Relaxed structures: CoAl(110) on HfO2(111) (baddeleyite structure)

The metal film is strained to fit the substrate, and the learned potential PET-MAD placed it. DFT then relaxed the substrate's upper half and the film's two nearest planes, with the rest of the film rigid.

The substrate's slab alone (24 Hf and 48 O atoms), relaxed in r2SCAN+rVV10:
72
Lattice="4.1654 6.7019 0 -10.3679 6.7019 0 0 0 26.5033" pbc="T T F"
O -3.96 3.54 5.5
O -7.062 10.242 5.5
O -1.061 2.864 5.762
O -6.254 5.406 5.832
O 1.013 5.406 5.832
O -4.162 9.566 5.762
O -2.455 6.222 6.024
O -5.556 12.924 6.024
Hf -4.305 5.239 6.432
Hf 2.962 5.24 6.432
Hf -0.739 4.831 6.505
Hf -3.841 11.533 6.505
Hf -2.942 2.302 6.684
Hf -6.043 9.004 6.684
Hf 0.366 1.568 6.77
Hf -2.735 8.27 6.77
O -4.638 7.376 7.08
O 2.629 7.376 7.08
O -7.951 8.268 7.152
O -0.684 8.268 7.152
O -2.656 4.088 7.614
O -5.757 10.79 7.614
O 0.294 3.426 7.744
O -2.807 10.128 7.744
O -7.76 5.786 8.302
O -0.493 5.786 8.302
O -4.828 5.121 8.471
O 2.439 5.121 8.471
O 0.431 0.906 8.705
O -2.671 7.608 8.705
O -6.028 8.54 8.887
O 1.239 8.54 8.887
Hf -4.538 7.081 9.336
Hf 2.729 7.081 9.336
Hf -7.93 7.572 9.251
Hf -0.664 7.572 9.251
Hf -6.686 4.411 9.484
Hf 0.58 4.411 9.484
Hf -3.291 3.911 9.625
Hf -6.392 10.613 9.625
O -8.248 9.639 9.939
O -0.981 9.639 9.939
O -1.277 3.876 10.133
O -4.378 10.578 10.133
O -6.395 6.367 10.354
O 0.872 6.367 10.354
O -3.463 5.709 10.532
O -6.565 12.411 10.532
O -1.146 1.36 11.09
O -4.248 8.062 11.09
O -8.567 7.399 11.213
O -1.3 7.399 11.213
O -3.259 3.23 11.7
O 0.701 4.105 11.739
O -6.36 9.932 11.7
O -2.4 10.807 11.739
Hf -1.201 3.216 12.067
Hf -8.269 9.178 12.145
Hf -1.002 9.178 12.145
Hf -4.302 9.918 12.067
Hf -3.21 6.659 12.324
Hf 4.056 6.659 12.324
Hf -6.906 6.244 12.393
Hf 0.361 6.244 12.393
O -1.483 5.262 12.806
O -4.584 11.964 12.806
O -4.96 6.079 13.001
O 2.307 6.079 13.001
O 0.22 1.923 13.073
O -2.882 8.625 13.073
O -7.25 7.942 13.326
O 0.017 7.942 13.326

The strained film alone (36 Al and 36 Co atoms), relaxed in r2SCAN+rVV10:
72
Lattice="4.1654 6.7019 0 -10.3679 6.7019 0 0 0 26.5033" pbc="T T F"
Al 0.569 1.759 15.44
Al -2.198 2.503 15.44
Al -4.964 3.248 15.44
Al 1.268 5.482 15.44
Al -1.498 6.227 15.44
Al -4.265 6.971 15.44
Al -7.032 7.716 15.44
Al -3.566 10.695 15.44
Al -6.333 11.439 15.44
Co -0.465 3.993 15.664
Co -3.231 4.737 15.664
Co -5.998 5.482 15.664
Co -8.765 6.227 15.664
Co 3.001 6.971 15.664
Co 0.235 7.716 15.664
Co -2.532 8.461 15.664
Co -5.299 9.205 15.664
Co -8.066 9.95 15.664
Co -0.815 2.13 17.598
Co -3.582 2.875 17.598
Al 0.918 3.62 17.57
Al -1.849 4.364 17.57
Al -4.615 5.109 17.57
Co 2.651 5.109 17.598
Al -7.382 5.854 17.57
Co -0.116 5.854 17.598
Al -10.149 6.598 17.57
Co -2.882 6.598 17.598
Co -5.649 7.343 17.598
Al 1.618 7.343 17.57
Co -8.416 8.088 17.598
Al -1.149 8.088 17.57
Al -3.916 8.832 17.57
Al -6.683 9.577 17.57
Co -2.183 10.322 17.598
Co -4.95 11.066 17.598
Al 0.568 1.758 19.58
Al -2.199 2.502 19.58
Al -4.965 3.247 19.58
Co -0.466 3.992 19.58
Co -3.232 4.736 19.58
Co -5.999 5.481 19.58
Al 1.267 5.481 19.58
Co -8.766 6.226 19.58
Al -1.499 6.226 19.58
Al -4.266 6.97 19.58
Co 3 6.97 19.58
Al -7.033 7.715 19.58
Co 0.234 7.715 19.58
Co -2.533 8.46 19.58
Co -5.3 9.204 19.58
Co -8.067 9.949 19.58
Al -3.567 10.694 19.58
Al -6.334 11.438 19.58
Co -0.815 2.13 21.573
Co -3.582 2.875 21.573
Al 0.918 3.619 21.573
Al -1.849 4.364 21.573
Al -4.616 5.109 21.573
Co 2.651 5.109 21.573
Al -7.383 5.853 21.573
Co -0.116 5.853 21.573
Al -10.149 6.598 21.573
Co -2.883 6.598 21.573
Co -5.65 7.343 21.573
Al 1.617 7.343 21.573
Co -8.416 8.087 21.573
Al -1.15 8.087 21.573
Al -3.917 8.832 21.573
Al -6.683 9.577 21.573
Co -2.184 10.321 21.573
Co -4.95 11.066 21.573
